Relaxed structures: P-31m SrSb2O6(10-11) on P3221 SiO2(10-10)

2 cells of SrSb2O6(10-11) on 3 of SiO2(10-10), with [1-210] along [0001]; the film is strained by +3.9% and +1.8% in the plane and −2.1% along its normal. The learned potential PET-MAD placed the film on the substrate, for up to three pairs of terminations. DFT then relaxed up to 6 Å on each side of the interface, with the rest of the substrate held and the rest of the film rigid, and the same atoms of each slab alone.

The interface (162 O, 24 Sb, 45 Si and 12 Sr atoms), relaxed in r2SCAN+rVV10:
243
Lattice="0 5.3827 0 -14.622 0 0 0 0 56" pbc="T T F"
O -10.149 4.505 7.412
O -5.275 4.505 7.412
O -0.401 4.505 7.412
Si -9.779 3.753 8.664
Si -4.905 3.753 8.664
Si -0.031 3.753 8.664
O -10.487 2.419 9.206
O -5.613 2.419 9.206
O -0.739 2.419 9.206
O -13.547 4.196 9.76
O -8.673 4.196 9.76
O -3.799 4.196 9.76
O -12.494 1.178 10.35
O -7.62 1.178 10.35
O -2.746 1.178 10.35
Si -11.027 1.794 10.595
Si -6.153 1.794 10.595
Si -1.279 1.794 10.595
Si -13.462 5.38 10.871
Si -8.588 5.38 10.871
Si -3.714 5.38 10.871
O -10.067 0.599 11.102
O -5.193 0.599 11.102
O -0.319 0.599 11.102
O -11.06 2.972 11.698
O -6.186 2.972 11.698
O -1.312 2.972 11.698
O -12.926 4.76 12.255
O -8.052 4.76 12.255
O -3.178 4.76 12.255
Si -12.003 3.579 12.858
Si -7.129 3.579 12.858
Si -2.255 3.579 12.858
O -12.946 2.396 13.422
O -8.072 2.396 13.422
O -3.198 2.396 13.422
O -11.078 4.193 14.023
O -6.204 4.193 14.023
O -1.33 4.193 14.023
O -10.093 1.19 14.591
O -5.219 1.19 14.591
O -0.345 1.19 14.591
Si -13.49 1.794 14.817
Si -8.616 1.794 14.817
Si -3.742 1.794 14.817
Si -11.053 0 15.117
Si -6.179 0 15.117
Si -1.305 0 15.117
O -12.53 0.604 15.343
O -7.656 0.604 15.343
O -2.782 0.604 15.343
O -13.515 2.984 15.911
O -8.641 2.984 15.911
O -3.767 2.984 15.911
O -10.51 4.779 16.509
O -5.636 4.779 16.509
O -0.762 4.779 16.509
Si -14.449 3.588 17.078
Si -9.575 3.588 17.078
Si -4.701 3.588 17.078
O -10.51 2.398 17.646
O -5.636 2.398 17.646
O -0.762 2.398 17.646
O -13.515 4.193 18.244
O -8.641 4.193 18.244
O -3.767 4.193 18.244
O -12.53 1.19 18.812
O -7.656 1.19 18.812
O -2.782 1.19 18.812
Si -11.053 1.794 19.038
Si -6.179 1.794 19.038
Si -1.305 1.794 19.038
Si -13.49 0 19.338
Si -8.616 0 19.338
Si -3.742 0 19.338
O -10.093 0.604 19.564
O -5.219 0.604 19.564
O -0.345 0.604 19.564
O -11.078 2.984 20.132
O -6.204 2.984 20.132
O -1.33 2.984 20.132
O -12.947 4.779 20.73
O -8.073 4.779 20.73
O -3.199 4.779 20.73
Si -12.012 3.588 21.299
Si -7.138 3.588 21.299
Si -2.264 3.588 21.299
O -12.947 2.398 21.867
O -8.073 2.398 21.867
O -3.199 2.398 21.867
O -11.078 4.193 22.465
O -6.204 4.193 22.465
O -1.33 4.193 22.465
O -10.093 1.19 23.033
O -5.219 1.19 23.033
O -0.345 1.19 23.033
Si -13.49 1.794 23.259
Si -8.616 1.794 23.259
Si -3.742 1.794 23.259
Si -1.316 0.023 23.527
Si -11.049 5.373 23.573
Si -6.157 5.368 23.57
O -12.522 0.61 23.797
O -7.627 0.617 23.793
O -2.809 0.577 23.762
O -13.429 3.051 24.284
O -3.722 2.963 24.381
O -8.812 2.84 24.485
O -5.593 4.687 24.922
O -0.682 4.906 24.893
O -10.525 4.754 24.98
Si -14.42 3.673 25.401
Si -4.661 3.532 25.564
O -0.895 2.494 25.661
Si -9.701 3.531 25.654
O -5.499 2.249 26.129
O -10.688 2.592 26.552
O -8.592 4.072 26.697
O -13.596 4.178 26.674
O -3.798 4.131 26.803
Si -0.786 1.69 27.049
O -1.852 0.479 27.143
O -13.909 1.171 27.152
O -6.412 5.38 27.354
Si -5.693 1.444 27.523
Si -7.885 4.928 27.818
Si -3.136 5.199 27.812
Si -13.117 5.244 27.87
O -4.213 1.021 28.148
Si -11.27 2.478 28.091
O -1.23 2.815 28.131
O -8.706 0.892 28.155
O -11.863 0.949 28.344
O -12.101 3.87 28.46
O -6.43 2.371 28.593
O -14.308 5.25 29.229
O -10.119 2.646 29.289
O -7.903 4.099 29.251
O -2.738 4.61 29.297
Sb -8.258 1.987 29.699
Sb -0.978 3.773 29.753
O -13.949 2.777 30.179
O -6.663 0.934 30.515
Sr -4.328 1.867 30.564
Sr -11.14 4.53 30.625
O -1.782 2.221 30.749
O -9.093 0.504 30.986
Sb -0.049 1.206 31.019
Sb -7.508 4.712 31.157
O -8.432 3.008 31.424
O -5.705 3.794 31.379
O -0.99 4.921 31.418
O -12.848 0.656 31.517
O -4.41 0.495 32.7
O -11.733 3.141 32.701
O -14.584 1.959 32.882
O -7.261 4.964 33.087
Sb -12.694 1.48 33.313
Sb -5.401 4.222 33.294
O -3.692 3.165 33.45
O -10.972 0.467 33.53
Sr -8.586 1.629 33.733
Sr -1.195 4.132 33.818
O -6.08 2.533 34.13
O -13.385 5.197 34.213
Sb -4.371 1.505 34.405
Sb -11.682 4.196 34.405
O -2.515 0.841 34.806
O -9.826 3.533 34.806
O -12.655 2.532 34.987
O -5.343 5.224 34.987
O -8.64 0.468 36.101
O -1.329 3.159 36.101
O -4.156 2.159 36.281
O -11.467 4.85 36.281
Sb -2.301 1.495 36.681
Sb -9.612 4.187 36.681
O -0.578 0.49 36.938
O -7.889 3.181 36.938
Sr -12.752 1.503 37.247
Sr -5.441 4.195 37.247
O -10.311 2.512 37.556
O -3 5.203 37.556
Sb -8.59 1.505 37.808
Sb -1.279 4.196 37.808
O -6.734 0.841 38.208
O -14.045 3.533 38.208
O -2.252 2.532 38.389
O -9.562 5.224 38.389
O -12.859 0.468 39.504
O -5.548 3.159 39.504
O -8.375 2.159 39.684
O -1.064 4.85 39.684
Sb -6.52 1.495 40.084
Sb -13.831 4.187 40.084
O -4.797 0.49 40.341
O -12.108 3.181 40.341
Sr -2.349 1.503 40.649
Sr -9.66 4.195 40.649
O -14.53 2.512 40.959
O -7.219 5.203 40.959
Sb -12.809 1.505 41.211
Sb -5.498 4.196 41.211
O -10.953 0.841 41.611
O -3.642 3.533 41.611
O -6.471 2.532 41.792
O -13.781 5.224 41.792
O -2.456 0.468 42.906
O -9.767 3.159 42.906
O -12.594 2.159 43.087
O -5.283 4.85 43.087
Sb -10.739 1.495 43.487
Sb -3.428 4.187 43.487
O -9.016 0.49 43.744
O -1.705 3.181 43.744
Sr -6.59 1.5 44.016
Sr -13.901 4.192 44.016
O -4.127 2.512 44.357
O -11.438 5.203 44.357
Sb -2.413 1.502 44.626
Sb -9.724 4.194 44.626
O -0.601 0.766 45.045
O -7.912 3.458 45.045
O -10.696 2.519 45.208
O -3.385 5.21 45.208
O -6.716 0.359 46.166
O -14.027 3.051 46.166
O -2.226 2.123 46.52
O -9.537 4.814 46.52
Sb -0.37 1.433 46.926
Sb -7.681 4.124 46.926
O -13.229 0.461 47.101
O -5.918 3.152 47.101
Sr -10.898 1.575 47.461
Sr -3.587 4.266 47.461
Sb -6.521 1.371 47.833
O -8.259 2.417 47.819
Sb -13.832 4.062 47.833
O -0.948 5.108 47.819
O -4.809 0.896 48.422
O -12.12 3.588 48.422
O -0.247 2.522 48.563
O -7.558 5.214 48.563

The strained slab of P-31m SrSb2O6(10-11) alone (72 O, 24 Sb and 12 Sr atoms), relaxed in r2SCAN+rVV10:
108
Lattice="0 5.3827 0 -14.622 0 0 0 0 33.6" pbc="T T F"
O -0.209 0.482 7.204
O -7.52 3.173 7.204
O -10.255 2.111 7.341
O -2.944 4.802 7.341
O -6.823 0.585 7.93
Sb -8.554 1.636 7.934
O -14.134 3.276 7.93
Sb -1.243 4.327 7.934
Sr -4.186 1.439 8.288
Sr -11.497 4.131 8.288
O -1.846 2.547 8.665
O -9.157 5.238 8.665
Sb -0.089 1.575 8.829
Sb -7.4 4.267 8.83
O -12.852 0.896 9.228
O -5.541 3.587 9.227
O -8.361 2.645 9.595
O -1.05 5.336 9.595
O -4.388 0.487 10.545
O -11.699 3.179 10.545
O -14.477 2.239 10.701
O -7.166 4.931 10.701
Sb -12.665 1.504 11.119
Sb -5.354 4.196 11.119
O -10.961 0.487 11.39
O -3.65 3.178 11.39
Sr -8.491 1.501 11.743
Sr -1.18 4.192 11.743
O -6.062 2.534 12.002
O -13.373 5.226 12.002
Sb -4.357 1.505 12.26
Sb -11.668 4.197 12.26
O -2.501 0.842 12.66
O -9.812 3.533 12.66
O -12.641 2.533 12.841
O -5.33 5.224 12.841
O -8.626 0.469 13.956
O -1.315 3.16 13.956
O -4.143 2.159 14.136
O -11.454 4.851 14.136
Sb -2.287 1.496 14.536
Sb -9.598 4.187 14.536
O -0.565 0.491 14.793
O -7.876 3.182 14.793
Sr -12.738 1.504 15.101
Sr -5.427 4.195 15.101
O -10.298 2.513 15.411
O -2.987 5.204 15.411
Sb -8.576 1.505 15.663
Sb -1.265 4.197 15.663
O -6.72 0.842 16.063
O -14.031 3.533 16.063
O -2.238 2.533 16.244
O -9.549 5.224 16.244
O -12.845 0.469 17.358
O -5.534 3.16 17.358
O -8.362 2.159 17.539
O -1.051 4.851 17.539
Sb -6.506 1.496 17.938
Sb -13.817 4.187 17.938
O -4.784 0.491 18.196
O -12.095 3.182 18.196
Sr -2.335 1.504 18.504
Sr -9.646 4.195 18.504
O -14.516 2.513 18.813
O -7.205 5.204 18.813
Sb -12.795 1.505 19.065
Sb -5.484 4.197 19.065
O -10.939 0.842 19.466
O -3.628 3.533 19.466
O -6.457 2.533 19.647
O -13.768 5.224 19.647
O -2.442 0.469 20.761
O -9.753 3.16 20.761
O -12.581 2.159 20.942
O -5.27 4.851 20.942
Sb -10.725 1.496 21.341
Sb -3.414 4.187 21.341
O -9.003 0.491 21.598
O -1.692 3.182 21.598
Sr -6.576 1.501 21.87
Sr -13.887 4.192 21.87
O -4.114 2.513 22.212
O -11.425 5.204 22.212
Sb -2.399 1.503 22.481
Sb -9.71 4.195 22.481
O -0.588 0.767 22.9
O -7.899 3.459 22.9
O -10.682 2.519 23.062
O -3.371 5.211 23.062
O -6.702 0.36 24.021
O -14.013 3.052 24.021
O -2.213 2.123 24.375
O -9.524 4.814 24.375
Sb -0.357 1.434 24.781
Sb -7.668 4.125 24.781
O -13.215 0.461 24.956
O -5.904 3.153 24.956
Sr -10.884 1.575 25.316
Sr -3.573 4.267 25.316
Sb -6.507 1.371 25.688
O -8.246 2.417 25.673
Sb -13.818 4.063 25.688
O -0.935 5.109 25.673
O -4.796 0.897 26.277
O -12.107 3.589 26.277
O -0.233 2.523 26.418
O -7.544 5.215 26.418

The interface (162 O, 24 Sb, 45 Si and 12 Sr atoms), relaxed in r2SCAN+rVV10:
243
Lattice="0 5.3827 0 -14.622 0 0 0 0 56" pbc="T T F"
O -13.638 3.945 7.551
O -8.764 3.945 7.551
O -3.89 3.945 7.551
O -11.87 0.761 7.789
O -6.996 0.761 7.789
O -2.122 0.761 7.789
Si -13.154 5.165 8.34
Si -8.28 5.165 8.34
Si -3.406 5.165 8.34
O -14.216 1.032 8.646
O -9.342 1.032 8.646
O -4.468 1.032 8.646
Si -10.784 1.584 8.558
Si -5.91 1.584 8.558
Si -1.036 1.584 8.558
O -11.064 2.802 9.502
O -6.19 2.802 9.502
O -1.316 2.802 9.502
O -12.652 4.863 9.904
O -7.778 4.863 9.904
O -2.904 4.863 9.904
Si -11.986 3.586 10.599
Si -7.112 3.586 10.599
Si -2.238 3.586 10.599
O -12.996 2.469 11.174
O -8.122 2.469 11.174
O -3.248 2.469 11.174
O -11.05 4.16 11.786
O -6.176 4.16 11.786
O -1.302 4.16 11.786
O -10.09 1.18 12.309
O -5.216 1.18 12.309
O -0.342 1.18 12.309
Si -13.493 1.802 12.554
Si -8.619 1.802 12.554
Si -3.745 1.802 12.554
Si -11.053 0 12.855
Si -6.179 0 12.855
Si -1.305 0 12.855
O -12.53 0.604 13.08
O -7.656 0.604 13.08
O -2.782 0.604 13.08
O -13.515 2.984 13.649
O -8.641 2.984 13.649
O -3.767 2.984 13.649
O -10.51 4.779 14.247
O -5.636 4.779 14.247
O -0.762 4.779 14.247
Si -14.449 3.588 14.815
Si -9.575 3.588 14.815
Si -4.701 3.588 14.815
O -10.51 2.398 15.383
O -5.636 2.398 15.383
O -0.762 2.398 15.383
O -13.515 4.193 15.981
O -8.641 4.193 15.981
O -3.767 4.193 15.981
O -12.53 1.19 16.55
O -7.656 1.19 16.55
O -2.782 1.19 16.55
Si -11.053 1.794 16.776
Si -6.179 1.794 16.776
Si -1.305 1.794 16.776
Si -13.49 0 17.076
Si -8.616 0 17.076
Si -3.742 0 17.076
O -10.093 0.604 17.302
O -5.219 0.604 17.302
O -0.345 0.604 17.302
O -11.078 2.984 17.87
O -6.204 2.984 17.87
O -1.33 2.984 17.87
O -12.947 4.779 18.468
O -8.073 4.779 18.468
O -3.199 4.779 18.468
Si -12.012 3.588 19.036
Si -7.138 3.588 19.036
Si -2.264 3.588 19.036
O -12.947 2.398 19.604
O -8.073 2.398 19.604
O -3.199 2.398 19.604
O -11.078 4.193 20.202
O -6.204 4.193 20.202
O -1.33 4.193 20.202
O -10.093 1.19 20.771
O -5.219 1.19 20.771
O -0.345 1.19 20.771
Si -13.49 1.794 20.997
Si -8.616 1.794 20.997
Si -3.742 1.794 20.997
Si -11.053 0 21.297
Si -6.179 0 21.297
Si -1.305 0 21.297
O -12.53 0.604 21.523
O -7.656 0.604 21.523
O -2.782 0.604 21.523
O -13.515 2.984 22.091
O -8.641 2.984 22.091
O -3.767 2.984 22.091
O -10.547 4.767 22.697
O -5.632 4.756 22.685
O -0.742 4.796 22.688
Si -9.576 3.592 23.226
Si -4.739 3.54 23.278
Si -14.471 3.575 23.253
O -10.443 2.292 23.651
O -0.837 2.437 23.827
O -5.699 2.379 23.887
O -8.658 4.219 24.383
O -13.551 4.138 24.459
O -3.877 4.073 24.534
O -2.743 0.96 24.827
O -12.517 1.174 24.793
Si -11.035 1.745 25.029
O -7.602 1.142 25.178
Si -1.382 1.733 25.175
Si -13.465 0.036 25.435
Si -6.149 1.833 25.352
Si -8.63 5.341 25.553
Si -3.738 5.307 25.567
O -10.112 0.613 25.71
O -0.285 0.664 25.692
O -5.13 0.682 25.868
O -11.119 3.093 25.928
O -1.692 2.773 26.344
O -6.174 3.047 26.448
O -12.751 4.935 26.82
O -8.275 4.553 26.901
O -3.157 4.806 27.002
Si -11.794 3.735 27.206
Si -7.265 3.494 27.6
Si -2.006 3.782 27.56
O -0.634 4.536 27.99
O -7.994 2.128 28.051
O -11.563 3.098 28.553
O -6.707 4.38 28.898
O -2.368 3.105 29.012
O -14.234 2.098 29.192
O -9.502 0.184 29.455
Sb -7.891 1.042 29.709
Sb -0.43 3.775 29.795
O -6.021 1.883 29.965
O -13.393 4.773 30.191
Sr -3.482 1.165 30.347
Sr -10.664 3.714 30.58
O -1.232 0.012 30.662
O -8.353 2.628 30.813
Sb -6.613 3.611 30.813
Sb -14.127 1.091 30.879
O -4.782 4.336 31.163
O -12.314 1.836 31.32
O -7.45 5.311 31.322
O -0.614 2.7 31.464
O -3.697 2.189 32.566
O -11.044 4.953 32.609
O -6.446 3.105 32.724
O -13.933 0.521 32.802
Sb -4.659 3.862 33.131
Sb -12.081 1.192 33.164
O -10.343 2.235 33.342
O -2.982 4.896 33.394
Sr -7.879 1.155 33.614
Sr -0.54 3.848 33.699
O -5.403 0.153 33.953
O -12.734 2.863 34.063
Sb -3.706 1.182 34.273
Sb -11.017 3.873 34.273
O -1.85 1.845 34.674
O -9.161 4.537 34.674
O -11.989 0.154 34.855
O -4.678 2.846 34.855
O -7.975 2.219 35.969
O -0.664 4.91 35.969
O -3.491 0.528 36.15
O -10.802 3.219 36.15
Sb -1.635 1.191 36.549
Sb -8.946 3.883 36.549
O -14.535 2.197 36.806
O -7.224 4.888 36.806
Sr -12.086 1.183 37.115
Sr -4.776 3.875 37.115
O -9.646 0.174 37.424
O -2.335 2.866 37.424
Sb -7.925 1.182 37.676
Sb -0.614 3.873 37.676
O -6.069 1.845 38.076
O -13.38 4.537 38.076
O -1.586 0.154 38.258
O -8.897 2.846 38.258
O -12.194 2.219 39.372
O -4.883 4.91 39.372
O -7.71 0.528 39.552
O -0.399 3.219 39.552
Sb -5.854 1.191 39.952
Sb -13.165 3.883 39.952
O -4.132 2.197 40.209
O -11.443 4.888 40.209
Sr -1.684 1.183 40.517
Sr -8.995 3.875 40.517
O -13.865 0.174 40.827
O -6.554 2.866 40.827
Sb -12.144 1.182 41.079
Sb -4.832 3.873 41.079
O -10.288 1.845 41.479
O -2.977 4.537 41.479
O -5.805 0.154 41.66
O -13.116 2.846 41.66
O -1.791 2.219 42.775
O -9.102 4.91 42.775
O -11.929 0.528 42.955
O -4.618 3.219 42.955
Sb -10.073 1.191 43.355
Sb -2.762 3.883 43.355
O -8.351 2.197 43.612
O -1.04 4.888 43.612
Sr -5.925 1.186 43.884
Sr -13.236 3.877 43.884
O -3.462 0.175 44.225
O -10.773 2.866 44.225
Sb -1.747 1.184 44.494
Sb -9.058 3.875 44.494
O -14.558 1.92 44.913
O -7.247 4.611 44.913
O -10.031 0.168 45.076
O -2.72 2.859 45.076
O -6.051 2.327 46.034
O -13.362 5.018 46.034
O -1.561 0.564 46.389
O -8.872 3.255 46.389
Sb -14.327 1.254 46.794
Sb -7.016 3.945 46.794
O -12.563 2.226 46.969
O -5.252 4.917 46.969
Sr -10.232 1.112 47.33
Sr -2.921 3.803 47.33
O -7.594 0.27 47.687
Sb -5.855 1.316 47.702
O -0.283 2.961 47.687
Sb -13.166 4.007 47.702
O -4.144 1.79 48.291
O -11.455 4.481 48.291
O -14.204 0.164 48.431
O -6.893 2.855 48.431
